Relaxed structures from a DFT study of O at the asymmetric 104° grain boundary (2 -3 5)/(-1 0 -1) in MnP-type NiSi

They can include metastable forms and reference structures, such as a clean host or a free molecule. Learned potentials proposed many of the starting structures, and made any amorphous part.

A form of the boundary (Ni158O8Si158), relaxed in r2SCAN:
324
Lattice="8.2657 0 0.0097 -1.4951 15.2944 -0.0077 -1.6576 7.4644 30.5737" pbc="T T T"
Si 2.756 13.976 0.025
Si 3.817 9.497 0.317
Ni 6.946 11.571 0.332
Ni 2.878 11.612 0.354
Si -0.288 15.306 0.518
Ni 0.695 13.21 0.594
Ni 4.875 13.273 0.635
Si 0.909 8.219 0.796
Si 1.855 3.696 0.861
Ni 0.941 5.826 0.894
Ni 5.026 5.768 0.868
Si 0.814 10.853 0.881
Ni 7.127 7.433 1.253
Ni 3.018 7.481 1.256
Si 7.327 2.392 1.405
Si 7.137 5.036 1.372
Si 6.236 9.566 1.38
Ni 1.758 15.284 1.708
Ni 5.947 15.339 1.737
Si 4.271 3.706 1.899
Si -1.326 13.26 1.855
Ni 5.259 1.637 1.979
Ni 1.173 1.689 2.029
Si 3.865 14.576 2.318
Si 5.109 7.438 2.427
Si 4.117 11.934 2.377
Ni 0.027 9.516 2.581
Ni 4.222 9.552 2.614
Si 2.165 6.151 2.912
Ni 2.058 11.155 2.903
Ni 6.241 11.245 2.915
Si 1.109 13.268 2.864
Ni 6.338 3.715 3.065
Ni 2.222 3.775 3.111
Si 2.17 8.8 3.125
Si 3.222 1.677 3.217
Ni 0.091 5.383 3.362
Ni 4.301 5.406 3.362
Si -0.725 7.532 3.557
Si 0.168 3.004 3.728
Si -1.132 15.642 3.777
Si 0.026 11.175 4.129
Ni 3.144 13.241 4.084
Ni -0.895 13.305 4.136
Ni 5.071 14.914 4.231
Si 5.615 1.707 4.27
Ni 1.049 14.981 4.321
Si 6.316 5.416 4.549
Ni 1.35 7.448 4.74
Ni 5.534 7.599 4.679
Si 5.495 9.96 4.672
Si 5.279 12.605 4.695
Si 3.478 6.784 5.025
Si 3.449 4.055 5.056
Ni -0.682 9.147 5.223
Si 2.462 11.198 5.207
Ni 3.447 9.098 5.258
Ni 3.596 1.686 5.521
Ni 7.629 1.668 5.464
Ni 5.564 3.48 5.618
Si 0.354 5.439 5.63
Si 3.101 14.92 5.694
Ni 1.391 3.339 5.755
Si 0.014 16.296 5.946
Si 0.528 13.569 6.109
Ni 0.413 11.21 6.389
Ni 4.515 11.15 6.377
Si 1.448 9.158 6.468
Ni 6.691 12.626 6.512
Ni 2.413 5.571 6.57
Ni 5.29 14.692 6.589
Ni 2.604 12.913 6.736
Ni 6.591 5.458 6.817
Si 7.639 3.417 6.868
Si 6.762 7.793 6.861
Ni 4.627 7.152 6.977
Ni 0.635 7.157 7.098
Si 6.602 10.363 7.128
Si 4.45 4.741 7.24
O 0.005 15.039 7.177
Si 2.44 17.154 7.692
Si 4.035 9.322 7.772
Si 4.961 12.724 7.939
Si 5.44 16.593 7.896
O 3.508 3.466 8.089
Si 1.788 3.961 8.117
Si -1.262 14.312 8.163
Si 2.907 6.859 8.329
O 3.946 17.227 8.296
Si 1.211 10.998 8.493
Ni 6.047 8.742 8.834
Ni 3.368 11.426 8.839
Ni -0.797 11.951 8.79
Si 2.797 13.74 8.844
Ni 2.019 8.901 8.871
Ni 0.031 2.803 8.976
Si 7.201 4.858 8.968
Si -0.088 7.948 9.029
Ni 4.88 14.688 8.991
O 1.572 16.468 8.96
Ni 5.127 5.87 9.083
Ni 0.998 5.856 9.172
Ni -1.428 15.772 10.162
Si 0.533 16.906 10.233
Ni 0.123 9.82 10.314
Ni 1.373 12.58 10.262
Ni 5.409 12.606 10.299
Ni 2.834 15.608 10.31
Ni 4.189 9.609 10.353
Si 6.277 10.551 10.386
Si -0.681 13.588 10.424
Ni 1.662 3.82 10.504
Ni 5.836 3.779 10.461
Ni 7.117 6.637 10.513
Si 3.774 4.646 10.625
Ni 2.936 6.795 10.55
Si 5.069 7.557 10.673
Si 3.405 11.74 11.097
Si -0.514 2.734 11.173
Si 2.11 8.871 11.178
Si 4.802 14.883 11.16
Si 0.872 5.84 11.379
Si 3.743 17.248 11.746
Si 2.315 14.064 11.781
Si -0.237 8.132 11.973
Si 1.052 11.106 11.958
Si 6.714 5.022 12.055
Si -0.47 15.423 12.276
Si 6.399 12.331 12.401
Si 2.537 3.213 12.493
Si 5.138 9.313 12.52
Ni 1.63 16.303 12.479
Si 3.87 6.305 12.637
Ni 0.256 13.245 12.584
Ni -1.025 10.212 12.664
Ni 4.342 13.213 12.656
Ni 5.772 16.333 12.65
Ni 0.454 4.106 12.802
Ni 4.621 4.128 12.77
Ni 5.995 7.192 12.801
Ni 1.801 7.278 12.845
Ni 3.078 10.191 12.774
Ni -1.747 14.136 13.982
Ni 2.34 14.156 14.045
Ni -0.347 17.194 13.969
Ni 3.715 17.237 14.05
Ni 5.22 11.087 14.09
Ni 2.578 5.048 14.167
Ni 3.927 8.081 14.2
Ni 1.02 11.121 14.189
Si 4.463 15.068 14.188
Si 5.84 18.13 14.233
Ni 6.641 5.055 14.263
Ni -0.26 8.109 14.253
Si 3.147 11.997 14.279
Si 0.513 5.93 14.385
Si 1.861 8.986 14.428
Si 0.272 13.265 14.845
Si 1.654 16.309 14.782
Si 4.585 4.122 15.017
Si -1.024 10.221 14.956
Si 5.944 7.188 15.06
Si -0.795 15.559 15.519
Si 6.173 12.526 15.622
Si 0.564 18.625 15.562
Si 4.876 9.482 15.734
Si 3.495 6.438 15.796
Si 3.287 13.76 16.151
Si 4.635 16.817 16.193
Si -0.691 4.616 16.346
Si 2.002 10.75 16.3
Ni 5.408 14.638 16.325
Ni -1.492 17.692 16.315
Si 0.685 7.679 16.391
Ni 4.128 11.626 16.39
Ni 1.222 14.666 16.378
Ni 2.571 17.698 16.412
Ni 1.434 5.51 16.529
Ni 2.809 8.591 16.534
Ni -0.072 11.66 16.489
Ni 5.495 5.553 16.609
Ni 6.895 8.611 16.596
Ni 3.348 15.469 17.734
Ni 2.071 12.556 17.805
Ni -0.846 15.555 17.778
Ni 0.528 18.619 17.809
Ni 4.694 18.641 17.777
Ni -0.623 6.414 17.928
Ni 0.806 9.534 17.923
Ni 6.174 12.535 17.915
Si 1.279 16.442 17.941
Ni 4.893 9.502 17.995
Ni 3.518 6.444 18.099
Si 0.011 13.433 18.058
Si 2.612 19.534 18.085
Si -1.25 10.416 18.178
Si 5.618 7.324 18.302
Si -1.565 17.725 18.524
Si 4.097 11.641 18.621
Si 5.386 14.615 18.605
Si 1.406 5.499 18.833
Si 2.833 8.683 18.797
Si 4.277 16.907 19.2
Si 0.346 7.863 19.418
Si 3.038 13.875 19.401
Si 5.663 20.013 19.405
Si 1.744 11.007 19.482
Si 0.08 15.19 19.906
Ni 2.212 15.952 20.028
Si 1.375 18.1 19.954
Ni -1.968 16.11 20.065
Ni 3.487 18.927 20.074
Ni -0.687 18.968 20.117
Si 5.83 9.159 20.155
Si -1.128 12.195 20.193
Ni 0.959 13.138 20.225
Si 4.616 5.841 20.345
Ni 2.315 7.139 20.268
Ni -0.26 10.141 20.279
Ni 3.776 10.167 20.317
Ni 5.026 12.927 20.264
Ni 6.577 6.975 20.416
Ni 4.151 16.89 21.406
Si 5.237 14.799 21.549
Ni 0.022 16.877 21.496
O 3.577 6.278 21.619
Ni 0.269 8.059 21.588
Si -2.053 17.889 21.611
Ni 5.118 19.944 21.602
Si 2.352 9.007 21.734
Ni 1.781 11.321 21.739
Ni 3.13 13.846 21.708
Ni -0.898 14.005 21.744
Ni 5.946 10.795 21.788
Si 3.938 11.749 22.086
Si 2.242 15.888 22.25
O 1.203 5.519 22.282
Si 6.411 8.435 22.415
Si 3.361 18.785 22.462
O 1.641 19.281 22.49
Si 0.188 10.023 22.64
Si -0.291 6.153 22.683
Si 1.114 13.424 22.807
Si 2.708 5.593 22.887
Si 0.699 18.006 23.338
O 5.144 7.708 23.402
Si -1.453 12.384 23.45
Ni 4.513 15.59 23.48
Ni 0.522 15.594 23.601
Si -1.613 14.954 23.718
Si -2.491 19.33 23.71
Ni 2.545 9.834 23.843
Ni -1.442 17.289 23.762
Ni -0.141 8.055 23.99
Ni 2.736 17.176 24.008
Ni -1.542 10.121 24.066
Si 3.701 13.589 24.111
Ni 4.735 11.537 24.19
Ni 0.634 11.596 24.201
Si 4.621 9.178 24.47
Si 5.135 6.451 24.633
Ni 3.758 19.407 24.823
Si 2.047 7.827 24.884
Si 4.794 17.308 24.949
Ni -0.415 19.267 24.961
Ni -2.48 21.078 25.114
Ni 1.553 21.061 25.058
Ni 1.702 13.649 25.321
Si 2.686 11.548 25.371
Ni 5.831 13.6 25.355
Si 1.7 18.692 25.522
Si 1.671 15.963 25.553
Ni 3.798 15.299 25.839
Si -0.13 10.142 25.884
Si -0.346 12.787 25.906
Ni -0.385 15.148 25.9
Si -1.167 17.33 26.029
Ni 0.078 7.833 26.347
Ni 4.1 7.766 26.257
Si -0.467 21.04 26.309
Ni 6.043 9.442 26.442
Si 5.123 11.571 26.45
Ni 2.004 9.506 26.495
Si 6.281 7.105 26.802
Si 4.981 19.742 26.85
Si 5.874 15.214 27.021
Ni 0.848 17.341 27.217
Ni 5.058 17.364 27.217
Si 1.927 21.07 27.362
Si 2.978 13.947 27.454
Ni -1.189 19.032 27.513
Ni 2.927 18.971 27.467
Si 4.039 9.479 27.715
Ni -1.092 11.502 27.663
Ni 3.091 11.592 27.675
Si 2.983 16.596 27.667
Ni 0.926 13.195 27.965
Ni 5.122 13.231 27.997
Si 1.032 10.813 28.201
Si 0.039 15.309 28.151
Si 1.284 8.171 28.26
Ni 3.975 21.058 28.55
Ni -0.11 21.11 28.599
Si -1.791 9.487 28.714
Si 0.877 19.041 28.679
Ni -0.798 7.408 28.841
Ni 3.391 7.463 28.87
Si -1.087 13.181 29.199
Si -1.988 17.711 29.207
Si -2.178 20.354 29.174
Ni -1.979 15.314 29.325
Ni 2.131 15.265 29.322
Si 4.335 11.893 29.697
Ni 4.207 16.921 29.685
Ni 0.123 16.979 29.711
Si 3.294 19.051 29.718
Si 4.24 14.528 29.782
Ni 0.274 9.474 29.944
Ni 4.453 9.537 29.984
Si 5.437 7.441 30.061
Ni 2.271 11.135 30.224
Ni -1.797 11.176 30.247
Si 1.332 13.249 30.261
Si 2.393 8.771 30.553

A form of the boundary (Ni160O8Si160), relaxed in r2SCAN:
328
Lattice="8.2657 0 0.0048 -1.4951 15.2944 -0.0017 -1.6175 7.6222 30.8843" pbc="T T T"
Si 4.031 1.326 0.006
Si 3.772 9.48 0.285
Ni 6.908 11.54 0.314
Ni 2.831 11.594 0.33
Si -0.26 15.301 0.518
Ni 0.673 13.202 0.595
Ni 4.864 13.266 0.586
Si 0.904 8.218 0.791
Si 1.911 3.731 0.878
Ni 0.97 5.845 0.908
Ni 5.061 5.773 0.91
Si 0.779 10.837 0.866
Ni 7.113 7.432 1.275
Ni 3.019 7.486 1.292
Si 7.359 2.406 1.403
Si 7.175 5.051 1.403
Si 6.187 9.539 1.373
Ni 1.788 15.258 1.745
Ni 5.972 15.338 1.731
Si 6.894 13.227 1.805
Si 4.314 3.72 1.931
Ni 5.301 1.631 1.97
Ni 1.223 1.714 1.972
Si 4.071 11.921 2.306
Si 3.928 14.588 2.292
Si 5.092 7.435 2.49
Ni -0.018 9.499 2.566
Ni 4.168 9.551 2.586
Ni 2.006 11.152 2.907
Ni 6.164 11.199 2.921
Si 1.023 13.249 2.88
Si 2.187 6.172 2.965
Ni 6.373 3.712 3.08
Ni 2.291 3.795 3.127
Si 3.254 1.654 3.235
Si 2.129 8.815 3.162
Ni 0.128 5.395 3.401
Ni 4.31 5.41 3.439
Si -0.749 7.526 3.591
Si 0.251 3.038 3.67
Si -1.027 15.631 3.682
Ni 3.094 13.263 3.914
Si -0.041 11.161 4.102
Ni -1.037 13.289 4.054
Si 5.704 1.732 4.249
Ni 5.145 14.874 4.397
Ni 1.063 14.877 4.473
Si 6.352 5.396 4.571
Si 5.401 9.884 4.671
Si 5.127 12.505 4.651
Ni 1.316 7.456 4.784
Ni 5.506 7.527 4.769
Si 3.455 4.042 5.153
Si 3.431 6.744 5.162
Ni -0.757 9.136 5.24
Ni 7.811 1.717 5.32
Ni 3.35 9.094 5.279
Si 2.377 11.295 5.259
Ni 3.7 1.697 5.455
Ni 5.599 3.494 5.641
Si 3.126 14.837 5.579
Si 0.361 5.402 5.708
Ni 1.399 3.364 5.768
Si 0.091 16.356 6.016
Si 0.292 13.432 6.065
Ni 4.437 11.101 6.399
Ni 0.292 11.183 6.357
Si 1.377 9.144 6.517
Ni 6.458 12.766 6.497
Si 6.156 15.037 6.609
Ni 2.425 5.459 6.73
Ni 4.4 16.509 6.681
Ni 6.574 5.485 6.82
O 3.079 13.757 6.824
Si 7.529 3.258 6.989
Si 6.708 7.796 6.956
Ni 4.577 7.063 7.101
Si 6.52 10.368 7.067
Ni 0.605 7.111 7.171
Si 4.491 4.532 7.403
O 0.764 13.885 7.701
O 0.539 16.285 7.71
Si 2.398 16.716 7.829
Si 4.023 9.342 7.886
Si 1.739 3.818 8.212
Si 5.09 12.438 8.192
Si 2.385 13.612 8.301
Si 2.806 6.883 8.418
Si 1.096 10.953 8.511
Si -0.124 15.07 8.687
O 2.598 15.228 8.709
Ni 6.045 14.431 8.812
Ni 6.11 8.946 8.941
Ni -1.006 11.643 8.911
Ni 3.223 11.561 8.944
Si 5.065 16.702 8.934
Si 7.039 5.071 8.99
Ni 2.014 8.956 8.977
Ni 3.717 3.19 9.142
Si -0.085 7.967 9.094
Ni -0.24 3.118 9.179
Ni 0.911 5.789 9.252
Ni 4.937 5.768 9.261
Ni 1.388 12.571 10.339
Ni 0.094 9.827 10.444
Ni -1.31 16.16 10.431
Ni 3.09 16.182 10.374
Ni 4.139 9.674 10.452
Ni 5.356 12.685 10.452
Si -0.758 13.357 10.486
Ni 5.829 3.773 10.578
Ni 1.632 3.884 10.65
Ni 7.062 6.742 10.616
Si 0.964 17.156 10.602
Ni 2.893 6.843 10.656
Si 5.03 7.618 10.693
Si 6.223 10.572 10.656
Ni 0.758 14.963 10.785
Si 3.741 4.71 10.859
Si 4.979 15.017 10.986
Si 3.378 11.804 11.239
Si 2.086 8.93 11.293
Si -0.457 2.862 11.404
Si 0.837 5.92 11.464
Si 2.538 14.215 11.825
Si 3.826 17.406 12.014
Si -0.26 8.19 12.106
Si 1.039 11.152 12.084
Si 6.698 5.113 12.157
Si 5.097 9.379 12.648
Si 6.434 12.409 12.591
Si -0.458 15.53 12.627
Si 2.517 3.301 12.735
Ni 0.29 13.32 12.702
Ni 1.726 16.379 12.733
Si 3.844 6.414 12.776
Ni -1.05 10.258 12.819
Ni 4.405 13.358 12.752
Ni 5.771 16.385 12.814
Ni 4.631 4.234 12.919
Ni 5.96 7.278 12.907
Ni 3.059 10.253 12.92
Ni 0.457 4.245 12.988
Ni 1.778 7.349 12.97
Ni -1.727 14.21 14.148
Ni 2.39 14.237 14.146
Ni -0.343 17.296 14.191
Ni 3.754 17.319 14.248
Ni 2.565 5.143 14.317
Ni 3.917 8.181 14.338
Ni 1.038 11.207 14.326
Ni 5.223 11.158 14.255
Ni 6.637 5.139 14.389
Ni -0.272 8.198 14.386
Si 3.171 12.086 14.395
Si 4.49 15.14 14.359
Si 5.864 18.223 14.404
Si 0.499 6.04 14.528
Si 1.855 9.071 14.584
Si 0.308 13.354 14.966
Si 1.673 16.379 14.982
Si -1.012 10.311 15.106
Si 4.574 4.199 15.151
Si 5.939 7.286 15.172
Si -0.768 15.629 15.712
Si 0.597 18.716 15.733
Si 6.184 12.604 15.778
Si 3.498 6.536 15.902
Si 4.863 9.561 15.918
Si 3.317 13.844 16.3
Si 4.673 16.875 16.356
Si -0.693 4.692 16.48
Si 0.681 7.775 16.525
Si 2 10.828 16.489
Ni 1.254 14.734 16.546
Ni 5.443 14.717 16.498
Ni -1.466 17.776 16.495
Ni 1.417 5.596 16.636
Ni 4.133 11.708 16.558
Ni -0.052 11.757 16.629
Ni 2.606 17.772 16.567
Ni 5.514 5.619 16.693
Ni 2.781 8.678 16.738
Ni 6.898 8.705 16.736
Ni 3.393 15.566 17.914
Ni 4.714 18.67 17.896
Ni 2.112 12.662 17.964
Ni -0.789 15.637 17.977
Ni 0.541 18.681 17.965
Ni -0.6 6.53 18.07
Ni 0.766 9.557 18.132
Ni 6.221 12.657 18.065
Si 1.327 16.501 18.108
Si 2.654 19.614 18.149
Ni 3.446 6.536 18.151
Ni 4.882 9.595 18.182
Si 0.074 13.536 18.236
Si 5.629 7.385 18.257
Si -1.263 10.506 18.293
Si -1.527 17.802 18.727
Si 4.132 11.762 18.8
Si 5.431 14.725 18.778
Si 1.345 5.509 18.87
Si 2.633 8.7 19.059
Si 4.334 16.995 19.42
Si 5.628 20.053 19.48
Si 1.794 11.111 19.645
Si 3.085 13.985 19.591
Si 0.192 7.898 19.898
Si 1.43 18.204 20.025
Ni 4.413 7.952 20.099
Si -1.052 12.343 20.228
Si 0.142 15.297 20.191
Ni 2.278 16.072 20.228
Ni 3.539 19.031 20.234
Si 4.207 5.759 20.282
Ni -1.891 16.173 20.268
Ni -0.658 19.142 20.306
Si 5.929 9.558 20.398
Ni -0.185 10.23 20.432
Ni 5.077 13.087 20.44
Ni 1.032 13.241 20.432
Ni 2.081 6.733 20.51
Ni 6.481 6.755 20.452
Ni 3.783 10.344 20.545
Ni 0.235 17.146 21.623
Ni 4.26 17.126 21.632
Ni 1.454 19.725 21.742
Ni 5.412 19.796 21.705
Si 5.256 14.948 21.79
Ni 1.948 11.354 21.94
Ni -0.939 13.969 21.943
Ni 3.157 13.958 21.907
Si -1.868 17.844 21.894
Si 0.106 6.213 21.95
Ni 6.177 11.272 21.973
Ni -0.874 8.484 22.072
O 2.573 7.687 22.175
Si 5.295 7.845 22.197
Si 4.076 11.962 22.373
Si 2.365 16.032 22.466
Si 2.786 9.303 22.583
Si 0.081 10.477 22.692
Si 3.432 19.097 22.672
Si 1.148 13.573 22.998
Si 2.773 6.199 23.055
O 4.632 6.63 23.174
O 4.407 9.03 23.183
Si 0.68 18.383 23.481
Ni 4.566 15.804 23.713
Si -1.348 12.547 23.817
Ni 0.594 15.852 23.783
Si -1.537 15.119 23.928
Si -2.357 19.657 23.895
O 2.092 9.157 24.06
Ni -1.403 17.43 24.064
Ni 0.771 6.406 24.203
Ni 2.747 17.456 24.154
Si -0.985 7.878 24.275
Ni -1.287 10.149 24.387
Si 3.794 13.771 24.366
Ni 4.879 11.732 24.527
Ni 0.734 11.814 24.485
Si 4.879 9.483 24.819
Si 5.08 6.559 24.868
Ni 3.772 19.551 25.116
Si 4.811 17.513 25.176
Ni -0.428 19.421 25.243
Si 2.045 8.078 25.305
Ni 1.471 21.218 25.429
Si 2.794 11.62 25.625
Ni 1.821 13.821 25.605
Ni 5.928 13.779 25.644
Ni -2.64 21.198 25.564
Si 1.741 16.17 25.722
Si 1.716 18.873 25.731
Ni -0.335 15.388 26.115
Ni 3.855 15.459 26.1
Si 0.044 10.409 26.233
Si -0.23 13.031 26.213
Si -1.181 17.519 26.313
Ni 4.108 8.038 26.411
Ni 0.026 8.041 26.487
Si -0.533 21.183 26.635
Ni 6.209 9.626 26.83
Si 5.212 11.754 26.782
Ni 2.077 9.652 26.97
Si 6.199 7.284 27.202
Si 4.92 19.877 27.214
Si 5.921 15.389 27.293
Ni 0.861 17.505 27.445
Ni 5.044 17.52 27.483
Si 1.917 21.261 27.649
Si 3.042 14.1 27.722
Ni 2.88 19.12 27.757
Ni -1.202 19.203 27.804
Si 2.984 16.743 27.919
Si 4.148 9.666 28.004
Ni -0.993 11.716 27.963
Ni 3.165 11.763 27.977
Ni 1.003 13.364 28.298
Ni 5.189 13.416 28.318
Si 0.079 15.48 28.394
Si 1.243 8.327 28.592
Si 1.1 10.994 28.578
Ni 3.948 21.201 28.912
Ni -0.13 21.283 28.914
Si 0.857 19.195 28.953
Ni 3.384 7.657 29.139
Si -1.723 9.688 29.079
Ni -0.801 7.577 29.153
Si -1.016 13.376 29.511
Si -2.004 17.864 29.481
Si -2.188 20.509 29.481
Ni 2.152 15.429 29.592
Ni -1.942 15.483 29.609
Si 4.392 12.078 30.018
Ni 0.11 17.142 29.974
Ni 4.201 17.07 29.976
Si 3.26 19.184 30.006
Si 4.267 14.697 30.093
Ni 0.307 9.649 30.298
Ni 4.498 9.713 30.289
Si 5.431 7.614 30.366
Ni 2.34 11.321 30.554
Ni -1.736 11.375 30.57
Si 1.399 13.435 30.599
Si 1.141 21.589 30.878

The guest in the perfect crystal (Ni72OSi72), relaxed in r2SCAN:
145
Lattice="12.5625 0 0 3.4663 12.0748 0 0.1865 -5.8063 11.2966" pbc="T T T"
Si 13.374 11.42 0.318
Si 12.642 1.284 0.368
Si 2.757 3.238 0.354
Si 5.45 5.272 0.366
Si 8.149 7.299 0.354
Si 10.763 9.329 0.366
Si 3.765 7.509 0.733
Si 5.433 -0.285 0.993
Si 8.114 1.729 1.001
Si 10.796 3.75 0.996
Si 13.45 5.764 1.004
Si 6.235 9.794 1.003
Ni 7.705 -0.532 1.148
Ni 10.401 1.498 1.149
Ni 3.159 5.403 1.14
Ni 5.957 7.51 1.139
Ni 14.618 9.777 1.086
Ni 1.392 -0.496 1.208
Ni 4.087 1.512 1.212
Ni 6.763 3.529 1.213
Ni 13.082 3.498 1.151
Ni 9.439 5.54 1.21
Ni 12.113 7.579 1.21
Ni 8.516 9.522 1.151
O 3.098 8.392 1.947
Ni 3.736 -0.758 2.581
Ni 9.956 -0.716 2.636
Ni 6.382 1.245 2.574
Ni 12.654 1.331 2.633
Ni 2.736 3.264 2.63
Ni 9.058 3.26 2.573
Ni 5.41 5.325 2.624
Ni 11.72 5.255 2.58
Ni 8.131 7.326 2.63
Ni 10.714 9.331 2.634
Ni 14.29 7.142 2.725
Ni 4.681 9.366 2.724
Si 12.268 -0.912 2.785
Si 2.363 1.012 2.79
Si 5.025 3.049 2.782
Si 7.703 5.066 2.781
Si 10.397 7.06 2.79
Si 12.976 9.083 2.788
Si 7.712 -0.525 3.41
Si 10.395 1.494 3.409
Si 13.065 3.51 3.426
Si 3.169 5.462 3.425
Si 5.899 7.517 3.424
Si 8.508 9.543 3.427
Si 5.232 0.011 4.145
Si 7.893 2.023 4.128
Si 10.563 4.029 4.137
Si 2.63 -1.982 4.197
Si 13.2 5.981 4.197
Si 3.365 8.04 4.191
Si 10.577 -1.535 4.745
Si 13.256 0.475 4.767
Si 3.366 2.473 4.765
Si 6.036 4.493 4.754
Si 8.715 6.5 4.765
Si 11.373 8.516 4.77
Ni 12.845 -1.802 4.907
Ni 2.981 0.216 4.934
Ni 5.647 2.23 4.915
Ni 8.317 4.239 4.91
Ni 10.99 6.249 4.935
Ni 13.675 8.287 4.912
Ni 6.558 -1.755 4.982
Ni 9.225 0.257 4.963
Ni 11.893 2.27 4.98
Ni 14.574 4.256 5.004
Ni 4.685 6.29 4.971
Ni 7.375 8.297 5.004
Ni 8.861 -2.032 6.332
Ni 11.524 -0.021 6.327
Ni 1.634 1.989 6.345
Ni 4.311 4.007 6.338
Ni 6.979 6.02 6.334
Ni 9.657 8.03 6.347
Ni 2.551 -1.982 6.428
Ni 5.217 0.026 6.408
Ni 7.881 2.036 6.391
Ni 10.551 4.048 6.397
Ni 13.222 6.059 6.429
Ni 15.904 8.073 6.425
Si 10.167 1.777 6.545
Si 4.841 -2.242 6.569
Si 7.505 -0.233 6.55
Si 12.836 3.788 6.558
Si 2.949 5.806 6.552
Si 5.629 7.822 6.558
Si 12.849 -1.783 7.174
Si 2.969 0.233 7.195
Si 5.638 2.243 7.179
Si 8.308 4.258 7.17
Si 10.978 6.267 7.195
Si 13.653 8.283 7.184
Si 7.697 -3.262 7.902
Si 10.368 -1.256 7.897
Si 13.028 0.75 7.892
Si 3.147 2.77 7.894
Si 5.821 4.786 7.889
Si 8.485 6.794 7.898
Si 3.167 -2.815 8.539
Si 5.839 -0.797 8.536
Si 8.506 1.216 8.519
Si 11.165 3.223 8.516
Si 13.847 5.238 8.543
Si 3.961 7.258 8.529
Ni 5.452 -3.068 8.692
Ni 11.694 -3.014 8.743
Ni 1.793 -1.021 8.736
Ni 8.125 -1.048 8.686
Ni 4.482 1.009 8.746
Ni 10.786 0.96 8.679
Ni 7.16 3.023 8.73
Ni 13.454 2.965 8.671
Ni 3.575 4.989 8.669
Ni 9.81 5.027 8.733
Ni 6.244 6.997 8.681
Ni 12.492 7.046 8.743
Ni 1.427 -3.303 10.098
Ni 4.113 -1.298 10.105
Ni 6.795 0.721 10.103
Ni 9.456 2.744 10.093
Ni 12.08 4.759 10.078
Ni 14.794 6.803 10.083
Ni 7.686 -3.255 10.164
Ni 10.364 -1.227 10.164
Ni 13.01 0.765 10.153
Ni 3.139 2.784 10.162
Ni 5.816 4.812 10.152
Ni 8.462 6.802 10.162
Si 9.967 -3.488 10.313
Si 12.642 -1.502 10.323
Si 2.706 0.485 10.29
Si 5.468 2.565 10.293
Si 8.096 4.537 10.321
Si 10.743 6.561 10.309
Si 8.119 -1.044 10.949
Si 10.789 0.984 10.948
Si 13.414 3 10.912
Si 3.559 5.04 10.912
Si 2.754 -5.069 10.95
Si 5.441 -3.062 10.951
